Relaxed crystal structures

CdCoF6 (R-3), relaxed in r2SCAN+U:
{"group": "R-3", "cell": {"a": 5.019, "c": 13.732}, "sites": [["Cd", "3a", 0, 0, 0], ["Co", "3b", 0, 0, 0.5], ["F", "18f", 0.0146, 0.2984, 0.4253]]}

KCoF3 (Pm-3m), relaxed in r2SCAN+U:
{"group": "Pm-3m", "cell": {"a": 4.064}, "sites": [["K", "1b", 0.5, 0.5, 0.5], ["Co", "1a", 0, 0, 0], ["F", "3d", 0.5, 0, 0]]}

CoF3 (Cmmm), relaxed in r2SCAN+U:
{"group": "Cmmm", "cell": {"a": 5.263, "b": 5.454, "c": 3.823}, "sites": [["Co", "2a", 0, 0, 0], ["F", "2d", 0, 0, 0.5], ["F", "4e", 0.25, 0.25, 0]]}

CoF3 (Cmmm), relaxed in HSE06:
{"group": "Cmmm", "cell": {"a": 5.271, "b": 5.449, "c": 3.833}, "sites": [["Co", "2a", 0, 0, 0], ["F", "2d", 0, 0, 0.5], ["F", "4e", 0.25, 0.25, 0]]}

AgCoF5 (P2/m), relaxed in r2SCAN+U:
{"group": "P2/m", "cell": {"a": 3.858, "b": 3.959, "c": 6.454, "beta": 94.21}, "sites": [["Ag", "1a", 0, 0, 0], ["Co", "1g", 0.5, 0, 0.5], ["F", "1b", 0, 0.5, 0], ["F", "1c", 0, 0, 0.5], ["F", "1h", 0.5, 0.5, 0.5], ["F", "2m", 0.4631, 0, 0.2108]]}

CoF4 (I4/mmm), relaxed in r2SCAN+U:
{"group": "I4/mmm", "cell": {"a": 3.811, "c": 8.378}, "sites": [["Co", "2a", 0, 0, 0], ["F", "4c", 0, 0.5, 0], ["F", "4e", 0, 0, 0.202]]}

CoF3 (Imma), relaxed in r2SCAN+U:
{"group": "Imma", "cell": {"a": 5.459, "b": 7.314, "c": 5.021}, "sites": [["Co", "4a", 0, 0, 0], ["F", "4e", 0, 0.25, 0.1181], ["F", "8g", 0.25, 0.9446, 0.25]]}
